Relaxed point defects in ScAl2Ge (I4/mmm)

Each is one defect in a periodic cell, named by the atoms that it adds and removes. Nearby atoms may have rearranged, and its site needn't be the most stable one. Unless it was free, the lattice is the bulk crystal's, which may come from another functional.

One Sc vacancy (Al24Ge12Sc11), relaxed in r2SCAN:
47
Lattice="5.816 5.816 4.6101 3.8773 -3.8773 9.2201 0 0 -18.4402" pbc="T T T"
Sc 1.932 1.932 -13.86
Ge 3.973 3.973 -13.823
Al 5.808 3.846 -11.614
Al 1.922 -0.007 -11.528
Al 3.862 1.925 -11.544
Ge 5.815 5.815 -9.549
Ge 2.027 -2.027 -9.22
Sc 0 0 -9.22
Sc 3.879 0.019 -9.22
Ge 1.926 1.926 -9.223
Ge 5.824 1.944 -9.224
Sc 3.88 3.88 -9.249
Al 3.872 -1.917 -7.01
Al 1.935 0.004 -6.912
Al 5.823 -0.007 -6.915
Al 3.881 1.934 -6.915
Al 5.812 3.881 -6.918
Al 7.733 1.944 -6.82
Sc 1.939 -1.939 -4.61
Ge 3.872 -0.008 -4.606
Sc 1.936 1.936 -4.581
Sc 5.797 1.937 -4.61
Ge 3.89 3.89 -4.607
Ge 0.001 0.001 -4.281
Al 7.723 1.931 -2.393
Al 3.87 -1.956 -2.308
Al 5.802 -0.015 -2.324
Al 3.891 1.954 -2.286
Al 5.823 3.894 -2.302
Al 1.97 0.008 -2.217
Ge 1.851 -1.851 0
Sc 3.897 0.002 0
Ge 1.843 1.843 -0.007
Ge 5.821 1.947 -0.004
Sc 3.884 3.884 0.03
Al 1.96 -0.005 2.21
Al 3.882 -1.942 2.308
Al 5.812 0.004 2.305
Al 3.87 1.946 2.305
Al 7.758 1.934 2.302
Al 5.821 3.856 2.4
Sc 1.939 -1.939 4.61
Ge 3.869 -0.005 4.614
Sc 5.814 1.919 4.61
Al 5.831 0.014 6.934
Al 7.772 1.946 6.918
Al 3.885 -1.907 7.003

One Al vacancy (Al23Ge12Sc12), relaxed in r2SCAN:
47
Lattice="5.816 5.816 4.6101 3.8773 -3.8773 9.2201 0 0 -18.4402" pbc="T T T"
Al 5.812 3.873 -11.552
Al 1.922 -0.016 -11.53
Al 3.886 1.946 -11.517
Sc 3.881 -3.858 -9.208
Sc 3.868 -0.022 -9.214
Ge 5.807 1.922 -9.191
Sc 3.877 3.869 -9.226
Sc 7.742 3.869 -9.215
Al 1.942 -0.003 -6.915
Al 5.806 0.003 -6.919
Al 3.868 1.934 -6.941
Al 7.748 1.937 -6.89
Al 5.818 3.872 -6.911
Ge 3.878 0.001 -4.913
Sc 1.961 -1.929 -4.617
Sc 5.796 -1.943 -4.622
Ge 7.753 0.002 -4.61
Sc 1.946 1.944 -4.6
Sc 5.806 1.948 -4.61
Sc 5.81 5.809 -4.62
Ge 7.753 3.877 -4.307
Al 3.882 -1.933 -2.32
Al 1.954 0.017 -2.301
Al 5.818 0.007 -2.33
Al 3.883 1.936 -2.309
Al 7.751 1.949 -2.301
Al 5.82 3.887 -2.279
Ge 9.69 1.941 -0.344
Ge 1.948 -1.927 -0.038
Ge 5.808 -1.944 -0.042
Sc 3.886 0.012 -0.005
Ge 5.833 1.948 -0.029
Sc 3.886 3.877 0.005
Al 3.882 -1.943 2.305
Al 1.951 -0.012 2.305
Al 5.819 0 2.305
Al 3.882 1.943 2.332
Al 7.768 1.941 2.276
Al 5.809 3.868 2.297
Ge 3.866 -0.009 4.648
Ge 7.748 0.007 4.61
Sc 5.816 1.939 4.61
Ge 3.883 -3.869 4.653
Al 3.872 -1.944 6.93
Al 5.814 -0.014 6.944
Al 7.755 1.936 6.915
Ge 5.813 -1.935 9.565

One Ge vacancy (Al24Ge11Sc12), relaxed in r2SCAN:
47
Lattice="5.816 5.816 4.6101 3.8773 -3.8773 9.2201 0 0 -18.4402" pbc="T T T"
Sc 1.939 1.939 -13.829
Ge 3.88 3.88 -13.825
Al 1.939 -0.002 -11.522
Al 3.883 1.933 -11.525
Al 5.818 3.877 -11.528
Ge 1.939 -1.939 -9.22
Sc 3.891 0.013 -9.22
Ge 1.936 1.936 -9.225
Ge 5.82 1.995 -9.218
Sc 3.877 3.877 -9.221
Al 3.874 -1.939 -6.916
Al 1.937 0.008 -6.923
Al 5.816 0.004 -6.912
Al 3.877 1.935 -6.918
Al 7.757 1.931 -6.907
Al 5.819 3.878 -6.914
Sc 1.934 -1.934 -4.61
Ge 3.874 -0.057 -4.612
Ge 0 0 -4.61
Sc 1.929 1.929 -4.611
Sc 5.802 1.926 -4.61
Ge 3.873 3.873 -4.615
Sc 5.811 5.811 -4.605
Al 3.875 -1.939 -2.302
Al 1.937 0.009 -2.297
Al 5.811 0.005 -2.305
Al 3.877 1.939 -2.305
Al 7.755 1.941 -2.308
Al 5.807 3.879 -2.313
Ge 1.939 -1.939 0
Sc 0.005 0.005 -0.005
Sc 3.89 0.014 0
Ge 1.943 1.943 0.005
Ge 5.873 1.942 0.002
Sc 3.887 3.887 0.001
Al 3.885 -1.941 2.297
Al 1.938 -0.003 2.304
Al 5.812 -0.001 2.302
Al 3.881 1.939 2.308
Al 7.755 1.942 2.306
Al 5.808 3.879 2.313
Sc 1.944 -1.944 4.61
Ge 3.821 -0.004 4.608
Sc 5.803 1.925 4.61
Al 3.886 -1.941 6.923
Al 5.817 -0.001 6.915
Al 7.757 1.93 6.907
